Relaxed surfaces of TeGa3Y15S11 (P1)

Miller indices refer to the conventional cell with roughly a = 6.9 Å, b = 10.6 Å, c = 10.6 Å, alpha = 73.4°, beta = 109.1°, gamma = 109.1°. A slab's termination, or an adsorbate's site, needn't be the most stable one. Unless it was free, the lattice is the bulk crystal's, which may come from another functional.

A (122) slab with N added as an adsorbate (9 Ga, 1 N, 33 S, 3 Te and 45 Y atoms), relaxed in RPBE with the first 59 atoms held:
91
Lattice="12.7886 0 0 6.3805 19.1633 0 0 0 21.3192" pbc="T T F"
Te 0.031 0.052 6.128
Ga 6.413 6.395 6.246
S 3.862 1.369 6.438
S 10.308 7.676 6.421
S 5.091 10.251 6.447
Ga 12.814 12.789 6.386
Ga 7.69 15.374 6.352
S 11.592 16.648 6.442
S 15.368 17.937 6.441
S 7.7 2.606 6.464
S 11.532 3.851 6.471
S 2.57 5.153 6.462
S 14.103 8.942 6.474
S 8.981 11.507 6.455
Y 6.423 12.781 6.502
S 16.607 14.022 6.497
Y 6.423 0.027 6.637
Y 7.728 8.985 6.599
Y 10.116 1.361 6.725
Y 5.138 3.873 6.693
Y 8.992 5.178 6.696
Y 12.812 6.43 6.701
Y 3.846 7.679 6.73
Y 11.538 10.21 6.724
Y 15.352 11.503 6.713
Y 10.263 14.08 6.658
Y 14.092 15.361 6.725
Y 17.839 16.463 6.723
Y 9.158 17.875 6.727
Y 1.366 2.741 6.765
Ga 6.423 0.029 9.344
S 10.283 1.303 9.346
Y 6.43 6.38 9.262
Y 3.872 1.291 9.382
S 1.322 2.571 9.392
Y 7.713 2.604 9.365
S 5.088 3.859 9.381
Y 11.546 3.853 9.407
Y 2.559 5.14 9.411
S 9.009 5.118 9.375
S 3.813 7.649 9.41
Y 10.262 7.699 9.394
Ga 7.709 8.985 9.39
Y 14.08 8.974 9.402
Y 5.093 10.075 9.389
S 11.586 10.218 9.387
Y 9.143 11.452 9.369
S 15.406 11.501 9.395
Te 6.401 12.806 9.411
Y 12.807 12.803 9.403
S 10.236 14.109 9.417
Y 16.453 14.133 9.389
S 14.055 15.403 9.384
Y 7.786 15.5 9.374
Y 11.549 16.641 9.375
S 17.882 16.606 9.405
Y 15.348 17.922 9.377
S 9.001 17.959 9.395
Ga 12.811 6.407 9.45
Y 0.01 0.011 9.418
Y 1.249 2.571 12.046
Y 9.263 5.217 12.019
Y 3.727 7.733 12.046
Y 14.085 15.382 12.047
Y 8.943 17.838 12.048
Y 10.355 1.22 12.057
Y 7.781 9.074 12.135
Y 11.56 10.264 12.068
Y 15.353 11.544 12.074
Y 10.266 14.092 12.088
Y 17.875 16.594 12.065
Y 6.342 0.088 12.248
S 3.611 1.196 12.156
Y 5.113 3.512 12.217
Y 12.843 6.413 12.163
S 11.608 3.871 12.31
S 2.573 5.124 12.347
S 14.099 8.969 12.343
Y 6.384 12.801 12.264
S 16.653 14.061 12.338
S 7.662 15.299 12.296
S 11.487 16.625 12.325
S 15.364 17.885 12.291
S 10.319 7.772 12.397
S 5.111 10.258 12.358
S 8.953 11.581 12.359
Ga 12.816 12.814 12.437
Ga 6.42 19.125 12.423
Ga 7.973 2.759 12.646
Te 6.411 6.359 12.709
N 6.328 2.037 13.2

A (122) slab with N added as an adsorbate (9 Ga, 1 N, 33 S, 3 Te and 45 Y atoms), relaxed in RPBE with the first 59 atoms held:
91
Lattice="12.7886 0 0 6.3805 19.1633 0 0 0 21.3192" pbc="T T F"
Te 0.031 0.052 6.128
Ga 6.413 6.395 6.246
S 3.862 1.369 6.438
S 10.308 7.676 6.421
S 5.091 10.251 6.447
Ga 12.814 12.789 6.386
Ga 7.69 15.374 6.352
S 11.592 16.648 6.442
S 15.368 17.937 6.441
S 7.7 2.606 6.464
S 11.532 3.851 6.471
S 2.57 5.153 6.462
S 14.103 8.942 6.474
S 8.981 11.507 6.455
Y 6.423 12.781 6.502
S 16.607 14.022 6.497
Y 6.423 0.027 6.637
Y 7.728 8.985 6.599
Y 10.116 1.361 6.725
Y 5.138 3.873 6.693
Y 8.992 5.178 6.696
Y 12.812 6.43 6.701
Y 3.846 7.679 6.73
Y 11.538 10.21 6.724
Y 15.352 11.503 6.713
Y 10.263 14.08 6.658
Y 14.092 15.361 6.725
Y 17.839 16.463 6.723
Y 9.158 17.875 6.727
Y 1.366 2.741 6.765
Ga 6.423 0.029 9.344
S 10.283 1.303 9.346
Y 6.43 6.38 9.262
Y 3.872 1.291 9.382
S 1.322 2.571 9.392
Y 7.713 2.604 9.365
S 5.088 3.859 9.381
Y 11.546 3.853 9.407
Y 2.559 5.14 9.411
S 9.009 5.118 9.375
S 3.813 7.649 9.41
Y 10.262 7.699 9.394
Ga 7.709 8.985 9.39
Y 14.08 8.974 9.402
Y 5.093 10.075 9.389
S 11.586 10.218 9.387
Y 9.143 11.452 9.369
S 15.406 11.501 9.395
Te 6.401 12.806 9.411
Y 12.807 12.803 9.403
S 10.236 14.109 9.417
Y 16.453 14.133 9.389
S 14.055 15.403 9.384
Y 7.786 15.5 9.374
Y 11.549 16.641 9.375
S 17.882 16.606 9.405
Y 15.348 17.922 9.377
S 9.001 17.959 9.395
Ga 12.811 6.407 9.45
Y 0.038 0.01 9.409
N 7.375 3.577 11.499
Y 14.106 15.324 12.047
Y 10.369 1.179 12.104
Y 1.324 2.555 12.05
Y 5.303 3.621 12.076
Y 8.999 4.912 12.084
Y 3.708 7.741 12.056
Y 7.774 9.061 12.142
Y 11.547 10.223 12.067
Y 15.348 11.527 12.073
Y 10.256 14.056 12.087
Y 17.903 16.587 12.063
Y 9.001 17.869 12.054
Y 12.745 19.027 12.145
Y 12.803 6.383 12.161
S 3.844 1.239 12.269
S 11.593 3.829 12.29
S 2.583 5.131 12.32
S 14.074 8.947 12.339
S 5.103 10.262 12.345
Y 6.388 12.797 12.263
S 16.668 14.047 12.333
S 7.685 15.301 12.297
S 11.505 16.574 12.311
S 15.379 17.811 12.282
S 10.27 7.686 12.353
S 8.951 11.551 12.354
Ga 6.469 19.127 12.422
Ga 12.803 12.773 12.456
Ga 7.838 2.29 12.998
Te 6.34 6.468 13.062

A (11-3) slab (9 Ga, 33 S, 3 Te and 45 Y atoms), relaxed in RPBE with the first 30 atoms held:
90
Lattice="14.5591 0 0 3.3327 16.8435 0 0 0 21.3993" pbc="T T F"
Y 13.974 11.808 10.51
S 12.317 3.357 10.649
S 8.937 15.718 10.633
S 14.533 0.006 10.742
Y 11.759 0.569 10.712
S 8.957 1.163 10.672
Y 6.155 1.662 10.683
Ga 3.352 2.18 10.694
Y 0.554 2.79 10.706
S 6.752 4.463 10.717
Y 3.872 4.885 10.7
S 1.113 5.606 10.676
Y 12.874 6.148 10.718
S 10.123 6.7 10.718
Y 7.439 7.26 10.657
Te 4.465 7.833 10.708
Y 16.063 8.465 10.674
S 13.369 8.983 10.686
Y 10.634 9.546 10.682
S 7.849 10.104 10.742
Y 5.073 10.783 10.67
Ga 16.762 11.228 10.69
S 11.155 12.324 10.721
Y 8.367 12.925 10.678
Ga 5.586 13.515 10.696
Y 17.316 14.06 10.693
S 14.541 14.607 10.658
Y 11.724 15.151 10.691
Y 6.131 16.264 10.697
Y 9.551 3.918 10.889
Te 9.55 3.863 7.313
Ga 7.3 7.333 7.639
Ga 10.577 9.533 7.618
S 0.583 2.783 7.741
S 3.861 5.033 7.72
S 16.211 8.368 7.725
S 4.963 10.719 7.687
S 14.005 11.772 7.69
S 17.34 14.099 7.72
Ga 11.72 15.104 7.669
S 6.102 16.296 7.68
S 6.134 1.683 7.779
S 12.983 6.114 7.847
Y 4.505 7.875 7.782
S 8.337 12.958 7.762
S 11.853 0.544 7.853
Y 8.926 0.977 7.995
Y 3.375 2.232 7.961
Y 12.471 3.319 8.037
Y 6.59 4.518 8.037
Y 10.207 6.744 8.025
Y 13.421 8.988 8.011
Y 7.746 10.218 8.031
Y 16.755 11.23 7.952
Y 11.15 12.321 7.962
Y 5.579 13.496 7.953
Y 14.542 14.564 7.987
Y 8.896 15.713 7.994
Y 0.041 -0.001 8.105
Y 1.155 5.58 8.062
Y 6.707 4.47 13.334
Y 1.12 5.547 13.342
Y 8.925 15.742 13.326
Y 0.014 0.011 13.39
Y 8.873 1.23 13.387
Y 3.332 2.236 13.431
Y 12.306 3.348 13.399
Y 10.069 6.714 13.378
Y 13.396 8.85 13.367
Y 7.842 10.117 13.352
Y 2.355 11.181 13.433
Y 11.06 12.403 13.398
Y 5.609 13.493 13.433
Y 14.643 14.602 13.379
S 10.563 9.548 13.541
S 6.111 1.729 13.613
S 0.578 2.778 13.621
S 7.259 7.302 13.602
Y 4.458 7.818 13.565
S 1.728 8.363 13.623
S 8.341 12.882 13.636
S 2.853 14.016 13.64
Ga 11.719 0.554 13.747
S 9.44 3.972 13.682
S 3.952 5.049 13.7
S 5.084 10.607 13.725
Ga 11.74 15.197 13.691
S 6.139 16.274 13.688
Ga 12.875 6.124 13.764
Te 13.978 11.726 14.182

A (11-3) slab (9 Ga, 33 S, 3 Te and 45 Y atoms), relaxed in RPBE with the first 59 atoms held:
90
Lattice="14.5591 0 0 3.3327 16.8435 0 0 0 21.3993" pbc="T T F"
Te 9.55 3.863 6.063
Ga 7.3 7.333 6.389
Ga 10.577 9.533 6.368
S 4.963 10.719 6.437
S 14.005 11.772 6.44
Ga 11.72 15.104 6.419
S 6.102 16.296 6.43
S 6.134 1.683 6.529
S 0.583 2.783 6.491
S 3.861 5.033 6.47
Y 4.505 7.875 6.532
S 16.211 8.368 6.475
S 8.337 12.958 6.512
S 17.34 14.099 6.47
S 11.853 0.544 6.603
S 12.983 6.114 6.597
Y 8.926 0.977 6.745
Y 3.375 2.232 6.711
Y 16.755 11.23 6.702
Y 11.15 12.321 6.712
Y 5.579 13.496 6.703
Y 14.542 14.564 6.737
Y 8.896 15.713 6.744
Y 12.471 3.319 6.787
Y 6.59 4.518 6.787
Y 1.155 5.58 6.812
Y 10.207 6.744 6.775
Y 13.421 8.988 6.761
Y 7.746 10.218 6.781
Y 0.041 -0.001 6.855
Y 13.974 11.808 9.26
S 8.957 1.163 9.422
Y 6.155 1.662 9.433
Ga 3.352 2.18 9.444
S 12.317 3.357 9.399
S 1.113 5.606 9.426
Y 7.439 7.26 9.407
Y 16.063 8.465 9.424
S 13.369 8.983 9.436
Y 10.634 9.546 9.432
Y 5.073 10.783 9.42
Ga 16.762 11.228 9.44
Y 8.367 12.925 9.428
Ga 5.586 13.515 9.446
Y 17.316 14.06 9.443
S 14.541 14.607 9.408
Y 11.724 15.151 9.441
S 8.937 15.718 9.383
Y 6.131 16.264 9.447
S 14.533 0.006 9.492
Y 11.759 0.569 9.462
Y 0.554 2.79 9.456
S 6.752 4.463 9.467
Y 3.872 4.885 9.45
Y 12.874 6.148 9.468
S 10.123 6.7 9.468
Te 4.465 7.833 9.458
S 7.849 10.104 9.492
S 11.155 12.324 9.471
Y 9.534 3.937 9.411
Y 0.011 0.011 12.141
Y 8.875 1.242 12.119
Y 12.29 3.35 12.131
Y 6.709 4.473 12.071
Y 1.121 5.545 12.093
Y 10.072 6.711 12.117
Y 13.398 8.849 12.117
Y 7.843 10.118 12.102
Y 11.061 12.403 12.149
Y 14.647 14.595 12.129
Y 8.929 15.745 12.076
Y 3.334 2.236 12.18
Y 2.356 11.18 12.185
Y 5.611 13.494 12.183
S 9.445 3.973 12.3
S 7.265 7.296 12.349
Y 4.459 7.815 12.315
S 10.563 9.549 12.289
S 6.118 1.735 12.359
S 0.574 2.778 12.368
S 1.729 8.362 12.373
S 8.343 12.885 12.384
S 2.855 14.016 12.392
Ga 11.749 15.203 12.447
S 6.14 16.276 12.438
Ga 11.708 0.553 12.501
S 3.954 5.047 12.451
Ga 12.871 6.122 12.515
S 5.084 10.607 12.476
Te 13.976 11.725 12.944

A (11-3) slab (9 Ga, 33 S, 3 Te and 45 Y atoms), relaxed in RPBE with the first 59 atoms held:
90
Lattice="14.5591 0 0 3.3327 16.8435 0 0 0 21.3993" pbc="T T F"
Te 13.978 11.726 5.967
Ga 11.719 0.554 6.402
S 3.952 5.049 6.449
Ga 12.875 6.124 6.385
S 5.084 10.607 6.425
S 6.111 1.729 6.536
S 0.578 2.778 6.528
S 9.44 3.972 6.467
S 7.259 7.302 6.548
S 1.728 8.363 6.526
S 8.341 12.882 6.513
S 2.853 14.016 6.51
Ga 11.74 15.197 6.458
S 6.139 16.274 6.461
Y 4.458 7.818 6.584
S 10.563 9.548 6.609
Y 3.332 2.236 6.719
Y 12.306 3.348 6.75
Y 2.355 11.181 6.716
Y 5.609 13.493 6.716
Y 0.014 0.011 6.76
Y 8.873 1.23 6.762
Y 6.707 4.47 6.815
Y 1.12 5.547 6.808
Y 10.069 6.714 6.771
Y 13.396 8.85 6.782
Y 7.842 10.117 6.797
Y 11.06 12.403 6.751
Y 14.643 14.602 6.77
Y 8.925 15.742 6.823
Y 9.551 3.918 9.26
S 14.533 0.006 9.407
Y 11.759 0.569 9.437
Y 0.554 2.79 9.444
S 6.752 4.463 9.432
Y 3.872 4.885 9.449
Y 12.874 6.148 9.431
S 10.123 6.7 9.432
Te 4.465 7.833 9.441
S 7.849 10.104 9.407
S 11.155 12.324 9.429
S 8.957 1.163 9.477
Y 6.155 1.662 9.466
Ga 3.352 2.18 9.456
S 12.317 3.357 9.5
S 1.113 5.606 9.473
Y 7.439 7.26 9.492
Y 16.063 8.465 9.475
S 13.369 8.983 9.463
Y 10.634 9.546 9.467
Y 5.073 10.783 9.479
Ga 16.762 11.228 9.459
Y 8.367 12.925 9.471
Ga 5.586 13.515 9.454
Y 17.316 14.06 9.456
S 14.541 14.607 9.491
Y 11.724 15.151 9.458
S 8.937 15.718 9.517
Y 6.131 16.264 9.453
Y 13.972 11.784 9.458
Y 0.037 -0.001 12.044
Y 12.471 3.317 12.113
Y 6.59 4.522 12.114
Y 1.152 5.58 12.088
Y 10.208 6.739 12.124
Y 13.413 8.994 12.128
Y 7.739 10.226 12.119
Y 14.532 14.552 12.15
Y 8.925 0.974 12.155
Y 3.373 2.234 12.188
Y 16.738 11.232 12.187
Y 11.16 12.316 12.175
Y 5.575 13.497 12.197
Y 8.894 15.714 12.156
S 11.849 0.539 12.294
S 12.981 6.113 12.301
S 6.133 1.684 12.37
S 0.583 2.782 12.408
S 3.86 5.036 12.429
Y 4.503 7.879 12.367
S 16.204 8.375 12.42
S 13.993 11.769 12.365
S 8.334 12.96 12.385
S 17.331 14.093 12.423
Ga 7.304 7.341 12.516
Ga 10.567 9.53 12.538
S 4.956 10.723 12.462
Ga 11.716 15.101 12.483
S 6.099 16.297 12.471
Te 9.55 3.86 12.836

A (11-3) slab with N added as an adsorbate (9 Ga, 1 N, 33 S, 3 Te and 45 Y atoms), relaxed in RPBE with the first 59 atoms held:
91
Lattice="14.5591 0 0 3.3327 16.8435 0 0 0 21.3993" pbc="T T F"
Te 9.55 3.863 6.063
Ga 7.3 7.333 6.389
Ga 10.577 9.533 6.368
S 4.963 10.719 6.437
S 14.005 11.772 6.44
Ga 11.72 15.104 6.419
S 6.102 16.296 6.43
S 6.134 1.683 6.529
S 0.583 2.783 6.491
S 3.861 5.033 6.47
Y 4.505 7.875 6.532
S 16.211 8.368 6.475
S 8.337 12.958 6.512
S 17.34 14.099 6.47
S 11.853 0.544 6.603
S 12.983 6.114 6.597
Y 8.926 0.977 6.745
Y 3.375 2.232 6.711
Y 16.755 11.23 6.702
Y 11.15 12.321 6.712
Y 5.579 13.496 6.703
Y 14.542 14.564 6.737
Y 8.896 15.713 6.744
Y 12.471 3.319 6.787
Y 6.59 4.518 6.787
Y 1.155 5.58 6.812
Y 10.207 6.744 6.775
Y 13.421 8.988 6.761
Y 7.746 10.218 6.781
Y 0.041 -0.001 6.855
Y 13.974 11.808 9.26
S 8.957 1.163 9.422
Y 6.155 1.662 9.433
Ga 3.352 2.18 9.444
S 12.317 3.357 9.399
S 1.113 5.606 9.426
Y 7.439 7.26 9.407
Y 16.063 8.465 9.424
S 13.369 8.983 9.436
Y 10.634 9.546 9.432
Y 5.073 10.783 9.42
Ga 16.762 11.228 9.44
Y 8.367 12.925 9.428
Ga 5.586 13.515 9.446
Y 17.316 14.06 9.443
S 14.541 14.607 9.408
Y 11.724 15.151 9.441
S 8.937 15.718 9.383
Y 6.131 16.264 9.447
S 14.533 0.006 9.492
Y 11.759 0.569 9.462
Y 0.554 2.79 9.456
S 6.752 4.463 9.467
Y 3.872 4.885 9.45
Y 12.874 6.148 9.468
S 10.123 6.7 9.468
Te 4.465 7.833 9.458
S 7.849 10.104 9.492
S 11.155 12.324 9.471
Y 9.543 3.936 9.407
Y 12.255 3.375 12.11
Y 6.688 4.486 12.073
Y 1.113 5.55 12.09
Y 10.091 6.723 12.121
Y 13.421 8.854 12.122
Y 7.85 10.126 12.099
Y 11.078 12.342 12.135
Y 14.69 14.538 12.149
Y 8.906 15.765 12.061
Y 3.351 16.823 12.137
Y 8.856 1.255 12.15
Y 3.316 2.241 12.177
Y 2.369 11.171 12.193
Y 5.633 13.48 12.181
S 9.411 4.007 12.297
S 7.268 7.304 12.344
Y 4.464 7.833 12.315
S 10.577 9.541 12.298
S 6.09 1.764 12.361
S 15.097 2.761 12.361
S 3.936 5.056 12.449
S 1.728 8.356 12.365
S 8.388 12.91 12.371
S 2.898 13.985 12.393
S 6.143 16.282 12.445
Ga 12.871 6.131 12.513
S 5.097 10.61 12.473
Ga 11.723 15.182 12.574
N 13.403 16.287 12.573
Ga 11.754 0.549 12.699
Te 13.995 11.694 13.073

A (11-3) slab with N added as an adsorbate (9 Ga, 1 N, 33 S, 3 Te and 45 Y atoms), relaxed in RPBE with the first 59 atoms held:
91
Lattice="14.5591 0 0 3.3327 16.8435 0 0 0 21.3993" pbc="T T F"
Te 13.978 11.726 5.967
Ga 11.719 0.554 6.402
S 3.952 5.049 6.449
Ga 12.875 6.124 6.385
S 5.084 10.607 6.425
S 6.111 1.729 6.536
S 0.578 2.778 6.528
S 9.44 3.972 6.467
S 7.259 7.302 6.548
S 1.728 8.363 6.526
S 8.341 12.882 6.513
S 2.853 14.016 6.51
Ga 11.74 15.197 6.458
S 6.139 16.274 6.461
Y 4.458 7.818 6.584
S 10.563 9.548 6.609
Y 3.332 2.236 6.719
Y 12.306 3.348 6.75
Y 2.355 11.181 6.716
Y 5.609 13.493 6.716
Y 0.014 0.011 6.76
Y 8.873 1.23 6.762
Y 6.707 4.47 6.815
Y 1.12 5.547 6.808
Y 10.069 6.714 6.771
Y 13.396 8.85 6.782
Y 7.842 10.117 6.797
Y 11.06 12.403 6.751
Y 14.643 14.602 6.77
Y 8.925 15.742 6.823
Y 9.551 3.918 9.26
S 14.533 0.006 9.407
Y 11.759 0.569 9.437
Y 0.554 2.79 9.444
S 6.752 4.463 9.432
Y 3.872 4.885 9.449
Y 12.874 6.148 9.431
S 10.123 6.7 9.432
Te 4.465 7.833 9.441
S 7.849 10.104 9.407
S 11.155 12.324 9.429
S 8.957 1.163 9.477
Y 6.155 1.662 9.466
Ga 3.352 2.18 9.456
S 12.317 3.357 9.5
S 1.113 5.606 9.473
Y 7.439 7.26 9.492
Y 16.063 8.465 9.475
S 13.369 8.983 9.463
Y 10.634 9.546 9.467
Y 5.073 10.783 9.479
Ga 16.762 11.228 9.459
Y 8.367 12.925 9.471
Ga 5.586 13.515 9.454
Y 17.316 14.06 9.456
S 14.541 14.607 9.491
Y 11.724 15.151 9.458
S 8.937 15.718 9.517
Y 6.131 16.264 9.453
Y 13.966 11.783 9.455
Y 0.043 0.008 12.043
Y 12.477 3.31 12.117
Y 6.598 4.465 12.096
Y 1.178 5.557 12.086
Y 10.243 6.704 12.142
Y 13.417 8.961 12.129
Y 8.934 0.99 12.154
Y 3.375 2.239 12.183
Y 7.712 10.237 12.158
Y 16.718 11.237 12.186
Y 11.114 12.351 12.155
Y 5.562 13.509 12.197
Y 14.517 14.563 12.15
Y 8.9 15.732 12.161
S 11.85 0.533 12.291
S 13.019 6.088 12.296
Y 4.459 7.886 12.349
S 6.144 1.676 12.381
S 0.589 2.78 12.406
S 3.901 5.053 12.418
S 16.195 8.379 12.437
S 13.956 11.755 12.361
S 8.307 12.992 12.391
S 17.31 14.094 12.424
S 4.925 10.748 12.459
Ga 11.718 15.114 12.482
S 6.097 16.301 12.466
N 8.929 8.423 12.598
Ga 7.259 7.316 12.689
Ga 10.616 9.529 12.71
Te 9.568 3.844 12.931

A (11-3) slab with N added as an adsorbate (9 Ga, 1 N, 33 S, 3 Te and 45 Y atoms), relaxed in RPBE with the first 59 atoms held:
91
Lattice="14.5591 0 0 3.3327 16.8435 0 0 0 21.3993" pbc="T T F"
Te 13.978 11.726 5.967
Ga 11.719 0.554 6.402
S 3.952 5.049 6.449
Ga 12.875 6.124 6.385
S 5.084 10.607 6.425
S 6.111 1.729 6.536
S 0.578 2.778 6.528
S 9.44 3.972 6.467
S 7.259 7.302 6.548
S 1.728 8.363 6.526
S 8.341 12.882 6.513
S 2.853 14.016 6.51
Ga 11.74 15.197 6.458
S 6.139 16.274 6.461
Y 4.458 7.818 6.584
S 10.563 9.548 6.609
Y 3.332 2.236 6.719
Y 12.306 3.348 6.75
Y 2.355 11.181 6.716
Y 5.609 13.493 6.716
Y 0.014 0.011 6.76
Y 8.873 1.23 6.762
Y 6.707 4.47 6.815
Y 1.12 5.547 6.808
Y 10.069 6.714 6.771
Y 13.396 8.85 6.782
Y 7.842 10.117 6.797
Y 11.06 12.403 6.751
Y 14.643 14.602 6.77
Y 8.925 15.742 6.823
Y 9.551 3.918 9.26
S 14.533 0.006 9.407
Y 11.759 0.569 9.437
Y 0.554 2.79 9.444
S 6.752 4.463 9.432
Y 3.872 4.885 9.449
Y 12.874 6.148 9.431
S 10.123 6.7 9.432
Te 4.465 7.833 9.441
S 7.849 10.104 9.407
S 11.155 12.324 9.429
S 8.957 1.163 9.477
Y 6.155 1.662 9.466
Ga 3.352 2.18 9.456
S 12.317 3.357 9.5
S 1.113 5.606 9.473
Y 7.439 7.26 9.492
Y 16.063 8.465 9.475
S 13.369 8.983 9.463
Y 10.634 9.546 9.467
Y 5.073 10.783 9.479
Ga 16.762 11.228 9.459
Y 8.367 12.925 9.471
Ga 5.586 13.515 9.454
Y 17.316 14.06 9.456
S 14.541 14.607 9.491
Y 11.724 15.151 9.458
S 8.937 15.718 9.517
Y 6.131 16.264 9.453
Y 13.972 11.782 9.462
Y 3.35 16.826 12.044
Y 12.447 3.311 12.11
Y 15.648 5.565 12.078
Y 10.325 6.736 12.088
Y 13.433 9.003 12.13
Y 7.786 10.342 12.078
Y 8.928 0.988 12.159
Y 3.348 2.18 12.181
Y 16.75 11.229 12.187
Y 11.173 12.327 12.179
Y 5.574 13.508 12.199
Y 14.539 14.552 12.151
Y 8.906 15.73 12.162
S 11.838 0.539 12.291
Y 6.53 4.711 12.329
S 3.703 4.931 12.299
S 12.988 6.107 12.311
S 6.124 1.7 12.367
S 0.562 2.762 12.393
S 16.205 8.355 12.41
S 14.003 11.77 12.369
S 8.348 13.016 12.399
S 17.325 14.084 12.423
Ga 7.546 7.48 12.54
Y 4.649 7.801 12.539
Ga 10.58 9.537 12.547
S 4.987 10.733 12.472
Ga 11.723 15.114 12.481
S 6.091 16.287 12.465
Te 9.54 3.886 12.85
N 6.086 6.514 13.411

A (-231) slab (9 Ga, 33 S, 3 Te and 45 Y atoms), relaxed in RPBE with the first 30 atoms held:
90
Lattice="14.5795 0 0 3.3505 16.84 0 0 0 21.3566" pbc="T T F"
Y 3.329 2.261 10.506
Y 13.645 8.952 10.642
S 14.031 11.771 10.621
S 6.177 16.267 10.637
S 11.799 0.538 10.701
Y 8.974 1.118 10.681
S 6.124 1.696 10.677
Ga 15.137 2.816 10.7
Y 12.332 3.373 10.691
Ga 9.52 3.878 10.673
Y 6.747 4.474 10.672
S 3.973 5.059 10.656
Y 1.123 5.646 10.706
S 12.882 6.23 10.691
Y 10.064 6.579 10.688
S 7.278 7.302 10.736
Y 4.469 7.885 10.696
S 1.726 8.425 10.708
Te 10.659 9.527 10.679
Y 7.668 10.169 10.691
S 4.981 10.688 10.679
Y 2.245 11.221 10.68
Y 11.209 12.488 10.655
S 8.371 12.941 10.678
Y 5.585 13.465 10.68
S 17.356 14.043 10.678
Y 14.56 14.613 10.672
Ga 11.776 15.209 10.682
Y 8.981 15.735 10.683
Y 14.565 0.028 10.85
Te 14.563 -0.002 7.167
Ga 1.128 5.667 7.599
Ga 16.8 11.214 7.629
S 8.949 1.139 7.667
S 3.476 2.213 7.709
S 12.271 3.371 7.74
S 6.724 4.466 7.715
S 10.086 6.72 7.736
Ga 7.843 10.113 7.671
S 11.219 12.374 7.733
S 8.979 15.752 7.718
S 13.41 9 7.778
Y 10.625 9.543 7.76
S 5.628 13.537 7.837
S 14.551 14.643 7.77
Y 15.132 2.93 7.893
Y 9.532 3.949 7.935
S 4.522 7.827 7.86
Y 11.776 15.165 7.948
Y 3.946 5.079 7.985
Y 12.879 6.2 8.027
Y 1.707 8.422 7.969
Y 5.035 10.671 7.956
Y 14.004 11.803 7.984
Y 8.398 12.931 8.009
Y 17.347 13.941 7.994
Y 6.282 16.263 8.005
Y 11.631 0.622 8.071
Y 6.217 1.7 8.054
Y 7.279 7.278 8.058
Y 11.745 0.557 13.317
Y 6.319 1.652 13.305
Y 3.945 5.157 13.348
Y 12.875 6.182 13.309
Y 13.994 11.791 13.307
Y 6.13 16.21 13.327
Y 15.008 2.846 13.439
Y 9.513 3.935 13.412
Y 7.295 7.281 13.379
Y 16.254 8.445 13.377
Y 5.02 10.671 13.404
Y 8.408 12.93 13.407
Y 17.353 14.028 13.364
S 7.842 10.073 13.544
S 16.749 11.252 13.53
Y 11.759 15.185 13.457
S 6.742 4.464 13.579
S 15.626 5.657 13.578
S 13.465 8.938 13.559
Y 10.617 9.546 13.599
S 14.611 14.621 13.587
S 8.95 15.778 13.559
S 14.489 0.007 13.656
S 9.009 1.136 13.689
S 12.298 3.382 13.685
S 10.116 6.719 13.675
Ga 4.482 7.879 13.742
Ga 5.576 13.467 13.704
Ga 11.212 12.337 13.776
Te 3.401 2.259 14.237

A (-231) slab (9 Ga, 33 S, 3 Te and 45 Y atoms), relaxed in RPBE with the first 59 atoms held:
90
Lattice="14.5795 0 0 3.3505 16.84 0 0 0 21.3566" pbc="T T F"
Te 14.563 -0.002 5.917
Ga 1.128 5.667 6.349
S 8.949 1.139 6.417
Ga 7.843 10.113 6.421
Ga 16.8 11.214 6.379
S 3.476 2.213 6.459
S 12.271 3.371 6.49
S 6.724 4.466 6.465
S 10.086 6.72 6.486
S 13.41 9 6.528
Y 10.625 9.543 6.51
S 11.219 12.374 6.483
S 14.551 14.643 6.52
S 8.979 15.752 6.468
Y 15.132 2.93 6.643
S 4.522 7.827 6.61
S 5.628 13.537 6.587
Y 9.532 3.949 6.685
Y 3.946 5.079 6.735
Y 1.707 8.422 6.719
Y 5.035 10.671 6.706
Y 14.004 11.803 6.734
Y 17.347 13.941 6.744
Y 11.776 15.165 6.698
Y 11.631 0.622 6.821
Y 6.217 1.7 6.804
Y 12.879 6.2 6.777
Y 7.279 7.278 6.808
Y 8.398 12.931 6.759
Y 6.282 16.263 6.755
Y 3.329 2.261 9.256
Y 8.974 1.118 9.431
S 6.124 1.696 9.427
Ga 15.137 2.816 9.45
Y 12.332 3.373 9.441
Ga 9.52 3.878 9.423
Y 6.747 4.474 9.422
S 3.973 5.059 9.406
S 12.882 6.23 9.441
Y 10.064 6.579 9.438
Y 4.469 7.885 9.446
Y 13.645 8.952 9.392
Te 10.659 9.527 9.429
Y 7.668 10.169 9.441
S 4.981 10.688 9.429
Y 2.245 11.221 9.43
S 14.031 11.771 9.371
Y 11.209 12.488 9.405
S 8.371 12.941 9.428
Y 5.585 13.465 9.43
S 17.356 14.043 9.428
Y 14.56 14.613 9.422
Ga 11.776 15.209 9.432
Y 8.981 15.735 9.433
S 6.177 16.267 9.387
S 11.799 0.538 9.451
Y 1.123 5.646 9.456
S 7.278 7.302 9.486
S 1.726 8.425 9.458
Y 14.582 0.033 9.41
Y 11.754 0.553 12.056
Y 6.322 1.65 12.055
Y 3.945 5.155 12.097
Y 12.876 6.182 12.059
Y 7.296 7.28 12.129
Y 16.254 8.445 12.128
Y 13.996 11.789 12.057
Y 17.356 14.038 12.103
Y 6.114 16.213 12.064
Y 15.009 2.828 12.179
Y 9.513 3.933 12.162
Y 5.019 10.671 12.155
Y 8.407 12.931 12.159
Y 11.759 15.184 12.208
S 14.498 0.006 12.307
S 6.743 4.462 12.331
S 15.626 5.653 12.328
S 13.466 8.937 12.309
Y 10.617 9.546 12.349
S 7.841 10.072 12.295
S 16.75 11.254 12.28
S 14.617 14.625 12.335
S 8.948 15.778 12.309
S 9.014 1.134 12.441
S 12.303 3.375 12.431
S 10.117 6.717 12.425
Ga 4.482 7.878 12.492
Ga 11.213 12.337 12.527
Ga 5.576 13.469 12.453
Te 3.399 2.255 12.989
